Relaxed surfaces of CrGeLiO4 (P4322)

Miller indices refer to the conventional cell with roughly a = 5.8 Å, c = 8.2 Å. A slab's termination, or an adsorbate's site, needn't be the most stable one. Unless it was free, the lattice is the bulk crystal's, which may come from another functional.

A (110) slab (12 Cr, 12 Ge, 12 Li and 48 O atoms), relaxed in r2SCAN+rVV10+U:
84
Lattice="8.1424 0 0 0 8.208 0 0 0 26.592" pbc="T T F"
Li 7.771 6.863 7.788
O 7.903 1.019 8.041
O 6.179 2.825 8.031
O 3.984 5.398 8.022
O 2.162 7.096 8.062
O 4.212 0.831 8.223
Cr 8.082 2.972 8.234
O 5.965 7.339 8.224
Ge 6.11 1.064 8.343
O 1.93 3.187 8.349
O 0.065 5.031 8.317
Cr 2.1 5.171 8.253
Ge 3.968 7.165 8.329
Li 5.071 4.1 8.954
Li 1.116 0.122 9.12
O 6.019 0.931 10.175
Cr 4.043 1.041 10.246
Ge 2.043 3.075 10.181
O 0.095 3.191 10.157
O 1.891 5.01 10.175
Ge 8.11 5.113 10.192
Cr 6.089 7.164 10.247
O 4.11 7.271 10.162
O 2.071 1.212 10.32
O 3.938 3.045 10.337
O 6.212 5.165 10.334
O 8.076 7 10.255
Li 7.115 2.046 11.288
Li 3.024 6.159 11.292
O 2.138 3.053 12.121
O 8.01 5.164 12.114
O 3.988 1.227 12.205
O 6.163 6.985 12.2
Cr 2.01 1.049 12.284
Ge 4.043 3.104 12.256
O 5.956 3.204 12.311
O 4.188 5.014 12.331
Ge 6.099 5.11 12.258
Cr 0.001 7.171 12.256
O 0.03 0.928 12.454
O 1.978 7.285 12.454
Li 5.074 0 13.285
Li 1.003 4.104 13.307
O 4.101 3.176 14.138
O 6.049 5.027 14.138
O 1.885 0.9 14.281
Ge 8.115 1 14.336
Cr 6.081 3.055 14.308
Cr 4.072 5.141 14.336
Ge 2.028 7.202 14.334
O 0.117 7.298 14.261
O 8.059 2.877 14.387
O 2.092 5.327 14.392
O 6.209 1.051 14.471
O 3.939 7.148 14.478
Li 3.043 2.058 15.304
Li 7.095 6.153 15.3
O 8.009 1.059 16.255
O 6.142 2.892 16.272
Cr 8.115 3.063 16.346
Cr 2.018 5.148 16.345
O 4.005 5.312 16.337
O 2.14 7.147 16.258
O 4.167 0.913 16.435
Ge 6.114 1.029 16.411
O 1.947 3.173 16.417
O 0.039 5.041 16.43
Ge 4.038 7.199 16.4
O 5.962 7.302 16.417
Li 5.187 3.982 17.472
Li 1 0.004 17.638
O 6.001 0.917 18.243
Ge 2.039 3.04 18.249
Ge 8.039 5.147 18.263
Cr 6.171 7.141 18.339
O 4.137 7.281 18.275
Cr 4.01 1.132 18.358
O 0.14 3.273 18.369
O 1.893 4.973 18.368
O 6.233 5.216 18.53
O 2.108 1.279 18.561
O 3.832 3.085 18.551
O 8.055 6.914 18.57
Li 3.7 5.449 18.804

A (110) slab (12 Cr, 12 Ge, 12 Li and 48 O atoms), relaxed in r2SCAN+rVV10+U:
84
Lattice="8.1424 0 0 0 8.208 0 0 0 26.5639" pbc="T T F"
Li 1.678 7.678 7.668
O 5.97 0.851 8.013
O 4.079 7.35 8.017
O 0.17 3.252 8.051
O 1.857 4.998 8.082
Cr 4.124 1.008 8.23
O 2.057 1.263 8.21
O 8.11 6.932 8.188
Cr 5.993 7.216 8.202
O 3.845 3.056 8.3
Ge 1.976 3.157 8.342
Ge 0.028 5.059 8.347
O 6.298 5.157 8.298
Li 7.084 2.023 8.979
Li 3.153 6.092 9.102
O 3.984 1.221 10.144
O 6.146 6.988 10.117
Cr 2.006 1.039 10.215
O 2.125 3.043 10.184
Ge 4.072 3.094 10.194
O 5.97 3.191 10.244
Ge 6.086 5.103 10.186
O 8.019 5.175 10.187
Cr 8.124 7.186 10.201
O 4.19 5.002 10.257
O 1.966 7.273 10.349
O 0.028 0.943 10.372
Li 5.076 0.002 11.208
Li 1 4.105 11.333
O 4.115 3.17 12.081
O 6.037 5.036 12.075
O 1.889 0.893 12.204
Cr 6.092 3.063 12.246
Ge 2.025 7.189 12.248
O 0.11 7.31 12.195
Ge 8.115 1.016 12.254
O 8.073 2.886 12.35
Cr 4.061 5.142 12.251
O 2.077 5.321 12.346
O 6.214 1.06 12.39
O 3.928 7.148 12.381
Li 3.038 2.069 13.284
Li 7.109 6.139 13.28
O 7.999 1.06 14.183
O 6.148 2.887 14.218
O 4.002 5.322 14.214
O 2.142 7.148 14.174
Ge 6.096 1.019 14.316
Cr 8.133 3.066 14.313
Cr 2.021 5.145 14.318
Ge 4.044 7.192 14.31
O 4.182 0.898 14.369
O 5.96 7.315 14.36
O 1.966 3.172 14.489
O 0.044 5.038 14.483
Li 5.071 4.103 15.23
Li 1.005 8.206 15.356
O 6.038 0.935 16.215
O 4.099 7.265 16.191
O 0.119 3.206 16.307
O 1.899 5.017 16.32
Cr 6.077 7.169 16.349
Cr 4.053 1.022 16.363
O 2.075 1.22 16.447
O 3.948 3.033 16.376
Ge 2.015 3.105 16.378
Ge 0.001 5.114 16.37
O 6.197 5.165 16.38
O 8.055 6.987 16.42
Li 7.225 2.116 17.462
Li 3.013 6.185 17.585
Ge 4.099 3.149 18.217
Ge 6.047 5.051 18.221
O 2.227 3.051 18.266
O 7.916 5.152 18.264
Cr 0.053 7.2 18.334
Cr 1.922 0.992 18.362
O 4.038 1.276 18.376
O 6.129 6.945 18.353
O 0.008 0.858 18.547
O 5.929 3.21 18.482
O 4.241 4.956 18.512
O 1.899 7.357 18.551
Li 5.75 0.53 18.896

A (110) slab (20 Cr, 20 Ge, 20 Li and 80 O atoms), relaxed in r2SCAN+rVV10+U with the first 54 atoms held:
140
Lattice="8.1424 0 0 0 8.208 0 0 0 34.8" pbc="T T F"
O 4.122 3.166 14.141
O 6.056 5.041 14.141
O 1.908 0.899 14.28
Ge 0 1.019 14.329
Cr 6.107 3.071 14.315
Cr 4.071 5.137 14.315
Ge 2.036 7.189 14.329
O 0.128 7.309 14.28
O 6.235 1.068 14.449
O 8.091 2.897 14.41
O 2.087 5.311 14.41
O 3.943 7.14 14.449
Li 3.053 2.066 15.348
Li 7.125 6.142 15.348
O 8.014 1.068 16.247
O 2.164 7.14 16.247
O 6.158 2.897 16.285
O 4.02 5.311 16.285
O 4.199 0.899 16.416
Ge 6.107 1.019 16.367
Cr 0 3.071 16.381
Cr 2.036 5.137 16.381
Ge 4.071 7.189 16.367
O 5.979 7.309 16.416
O 1.984 3.166 16.555
O 0.051 5.041 16.555
Li 1.018 0 17.414
Li 5.089 4.104 17.386
O 6.056 0.938 18.245
O 4.122 7.27 18.245
Cr 4.071 1.033 18.419
Ge 2.036 3.085 18.433
O 0.128 3.205 18.384
O 1.908 5.003 18.384
Ge 0 5.123 18.433
Cr 6.107 7.175 18.419
O 2.087 1.207 18.514
O 8.091 7.001 18.514
O 3.943 3.036 18.553
O 6.235 5.172 18.553
Li 7.125 2.038 19.452
Li 3.053 6.17 19.452
O 4.02 1.207 20.389
O 2.164 3.036 20.351
O 8.014 5.172 20.351
O 6.158 7.001 20.389
Cr 2.036 1.033 20.485
Ge 4.071 3.085 20.471
O 5.979 3.205 20.52
O 4.199 5.003 20.52
Ge 6.107 5.123 20.471
Cr 0 7.175 20.485
O 0.051 0.938 20.659
O 1.984 7.27 20.659
Li 7.787 6.857 7.784
O 7.922 1.02 8.042
O 6.197 2.825 8.031
O 4.002 5.396 8.022
O 2.18 7.094 8.062
O 4.23 0.829 8.219
Cr 8.099 2.972 8.237
O 5.984 7.337 8.222
Ge 6.128 1.064 8.341
O 0.083 5.031 8.32
Cr 2.117 5.17 8.256
Ge 3.986 7.163 8.327
O 1.948 3.187 8.352
Li 5.089 4.099 8.956
Li 1.133 0.12 9.121
O 6.037 0.93 10.173
Cr 4.062 1.039 10.242
Ge 2.061 3.073 10.183
O 0.113 3.191 10.161
O 1.908 5.009 10.178
Ge 8.127 5.114 10.196
Cr 6.107 7.164 10.245
O 4.128 7.27 10.16
O 2.089 1.209 10.32
O 3.957 3.04 10.337
O 6.23 5.165 10.335
O 8.093 7.001 10.262
Li 7.131 2.048 11.287
Li 3.04 6.158 11.287
O 2.158 3.047 12.123
O 8.024 5.167 12.12
O 4.01 1.221 12.201
O 6.174 6.988 12.198
Cr 2.033 1.045 12.283
Ge 4.066 3.096 12.258
O 5.98 3.207 12.317
O 4.201 5.005 12.316
Ge 6.112 5.113 12.26
Cr 0.01 7.173 12.264
O 0.052 0.935 12.453
O 1.985 7.277 12.453
Li 5.09 0.001 13.281
Li 1.02 4.104 13.304
Li 5.091 0 21.496
Li 1.019 4.103 21.519
O 4.123 3.169 22.346
O 6.056 5.035 22.347
O 1.908 0.897 22.483
Ge 8.137 1.008 22.542
Cr 6.104 3.059 22.517
Cr 4.081 5.139 22.536
Ge 2.041 7.199 22.54
O 0.13 7.307 22.484
O 8.081 2.883 22.599
O 2.103 5.324 22.602
O 6.229 1.057 22.677
O 3.953 7.145 22.68
Li 3.06 2.056 23.513
Li 7.112 6.154 23.513
O 8.028 1.064 24.463
O 6.161 2.895 24.48
O 4.022 5.311 24.538
O 2.159 7.147 24.465
O 4.185 0.913 24.639
Ge 6.132 1.031 24.617
Cr 8.133 3.065 24.558
O 1.966 3.174 24.627
O 0.057 5.042 24.64
Cr 2.036 5.148 24.555
Ge 4.056 7.198 24.604
O 5.979 7.303 24.622
Li 5.204 3.984 25.679
Li 1.017 0.005 25.844
O 6.019 0.917 26.448
Ge 2.057 3.04 26.459
Ge 8.057 5.149 26.473
Cr 6.188 7.142 26.544
O 4.155 7.281 26.48
Cr 4.028 1.132 26.563
O 0.159 3.275 26.581
O 1.913 4.975 26.578
O 6.251 5.218 26.738
O 2.126 1.279 26.769
O 3.851 3.084 26.758
O 8.073 6.916 26.778
Li 3.716 5.455 27.016
